Relaxed surfaces of Zr4CN3 (Pm-3m)

Miller indices refer to the conventional cell with roughly a = 4.6 Å. A slab's termination, or an adsorbate's site, needn't be the most stable one. Unless it was free, the lattice is the bulk crystal's, which may come from another functional.

A (100) slab (3 C, 9 N and 12 Zr atoms), relaxed in r2SCAN with the first 8 atoms held:
24
Lattice="4.6169 0 0 0 4.6169 0 0 0 26.5424" pbc="T T F"
Zr 0 0 12.117
N 2.308 0 12.117
N 0 2.308 12.117
Zr 2.308 2.308 12.117
N 0 0 14.425
Zr 2.308 0 14.425
Zr 0 2.308 14.425
C 2.308 2.308 14.425
N 2.308 0 7.475
N 0 2.308 7.475
Zr 0 0 7.642
Zr 2.308 2.308 7.589
N 0 0 9.805
Zr 2.308 0 9.827
Zr 0 2.308 9.827
C 2.308 2.308 9.763
Zr 0 0 16.712
Zr 2.308 2.308 16.715
N 2.308 0 16.767
N 0 2.308 16.767
Zr 2.308 0 18.942
Zr 0 2.308 18.942
N 0 0 18.994
C 2.308 2.308 19.12

A (310) slab (7 C, 21 N and 28 Zr atoms), relaxed in r2SCAN with the first 20 atoms held:
56
Lattice="4.6169 0 0 0 14.6001 0 0 0 25.22" pbc="T T F"
Zr 0 4.38 11.15
C 2.308 4.38 11.15
Zr 0 11.68 11.15
N 2.308 11.68 11.15
N 0 2.19 11.88
Zr 2.308 2.19 11.88
N 0 9.49 11.88
Zr 2.308 9.49 11.88
Zr 0 0 12.61
C 2.308 0 12.61
Zr 0 7.3 12.61
N 2.308 7.3 12.61
N 0 5.11 13.34
Zr 2.308 5.11 13.34
N 0 12.41 13.34
Zr 2.308 12.41 13.34
Zr 0 2.92 14.07
N 2.308 2.92 14.07
Zr 0 10.22 14.07
C 2.308 10.22 14.07
N 0 0.594 7.587
Zr 2.308 0.588 7.619
C 2.308 13.162 8.179
N 2.308 5.684 8.262
Zr 0 13.141 8.349
Zr 0 5.689 8.383
N 0 3.704 8.958
N 0 10.97 8.987
Zr 2.308 3.685 9.051
Zr 2.308 11.004 9.071
N 2.308 1.434 9.646
Zr 0 1.546 9.581
C 2.308 8.823 9.66
Zr 0 8.879 9.764
Zr 2.308 6.643 10.291
N 0 6.583 10.389
N 0 13.877 10.395
Zr 2.308 13.893 10.432
N 0 8.008 14.792
Zr 2.308 8.01 14.787
Zr 2.308 0.626 14.922
N 0 0.719 14.856
Zr 0 13.031 15.443
N 2.308 13.059 15.491
Zr 0 5.777 15.648
C 2.308 5.853 15.639
Zr 2.308 3.584 16.149
N 0 3.591 16.23
Zr 2.308 10.925 16.155
N 0 10.992 16.289
Zr 0 8.794 16.816
Zr 0 1.607 16.877
C 2.308 1.559 17.006
N 2.308 8.801 16.998
Zr 2.308 6.823 17.617
N 0 6.81 17.68

A (310) slab (7 C, 21 N and 28 Zr atoms), relaxed in r2SCAN with the first 24 atoms held:
56
Lattice="4.6169 0 0 0 14.6001 0 0 0 24.49" pbc="T T F"
Zr 0 5.84 10.42
N 2.308 5.84 10.42
Zr 0 13.14 10.42
C 2.308 13.14 10.42
N 0 3.65 11.15
Zr 2.308 3.65 11.15
N 0 10.95 11.15
Zr 2.308 10.95 11.15
Zr 0 1.46 11.88
N 2.308 1.46 11.88
Zr 0 8.76 11.88
C 2.308 8.76 11.88
N 0 6.57 12.61
Zr 2.308 6.57 12.61
N 0 13.87 12.61
Zr 2.308 13.87 12.61
Zr 0 4.38 13.34
C 2.308 4.38 13.34
Zr 0 11.68 13.34
N 2.308 11.68 13.34
N 0 2.19 14.07
Zr 2.308 2.19 14.07
N 0 9.49 14.07
Zr 2.308 9.49 14.07
C 2.308 7.193 7.491
N 2.308 14.402 7.547
Zr 0 7.114 7.611
Zr 0 14.386 7.667
N 0 5.123 8.238
N 0 12.374 8.192
Zr 2.308 5.134 8.345
Zr 2.308 12.388 8.345
C 2.308 2.956 8.93
N 2.308 10.263 9.007
Zr 0 3.024 9.055
Zr 0 10.315 9.067
Zr 2.308 0.781 9.556
N 0 8.033 9.622
Zr 2.308 8.128 9.556
N 0 0.749 9.652
N 2.308 7.3 14.85
C 2.308 0.001 14.893
Zr 0 7.201 14.93
Zr 0 14.522 14.944
Zr 2.308 12.328 15.434
Zr 2.308 5.044 15.452
N 0 5.092 15.509
N 0 12.365 15.47
Zr 0 2.937 16.106
Zr 0 10.203 16.141
N 2.308 2.948 16.279
C 2.308 10.206 16.318
Zr 2.308 0.966 16.888
N 0 8.159 16.906
Zr 2.308 8.168 16.872
N 0 0.939 16.951

A (110) slab (4 C, 12 N and 16 Zr atoms), relaxed in r2SCAN:
32
Lattice="4.6169 0 0 0 6.5293 0 0 0 28.0587" pbc="T T F"
N 0 4.836 7.642
Zr 2.308 4.857 7.711
N 2.308 3.361 9.146
C 2.308 6.469 9.055
Zr 0 3.333 9.214
Zr 0 6.454 9.181
Zr 2.308 1.66 10.644
N 0 1.626 10.772
N 0 4.907 10.755
Zr 2.308 4.931 10.855
Zr 0 0.024 12.369
N 2.308 0.025 12.402
Zr 0 3.247 12.373
C 2.308 3.255 12.398
N 0 1.633 14.017
Zr 2.308 1.617 13.988
N 0 4.898 14.042
Zr 2.308 4.881 14.071
Zr 0 3.288 15.689
N 2.308 3.29 15.657
Zr 0 6.512 15.685
C 2.308 6.519 15.661
Zr 2.308 1.667 17.204
N 0 1.642 17.304
N 0 4.891 17.287
Zr 2.308 4.924 17.414
Zr 0 0.068 18.845
N 2.308 0.097 18.912
Zr 0 3.19 18.878
C 2.308 3.204 19.004
Zr 2.308 1.593 20.348
N 0 1.571 20.417
